Relaxed structures: CdBr2 on WTeS

In the stack, the two sheets are strained by up to about 3% to share a cell.

The stack (Br6Cd3S4Te4W4), relaxed in r2SCAN+rVV10:
21
Lattice="6.8009 0 0 -3.4005 5.8898 0 0 0 23.9238" pbc="T T F"
Te 0 1.964 7.019
Te 3.401 1.964 7.019
Te -1.699 4.909 7.018
Te 1.701 4.907 7.019
W -0.001 0.001 8.893
W 3.404 0.002 8.894
W -1.701 2.946 8.894
W 1.701 2.941 8.895
S -1.697 4.915 10.346
S -0.004 1.963 10.353
S 3.403 1.964 10.357
S 1.702 4.902 10.35
Br 4.841 0.177 13.746
Br 1.446 2.134 13.742
Br -1.962 4.088 13.754
Cd 0.309 0.171 15.344
Cd 3.709 2.133 15.344
Cd 0.31 4.096 15.344
Br 2.576 0.169 16.951
Br -0.822 2.133 16.953
Br 2.575 4.097 16.952
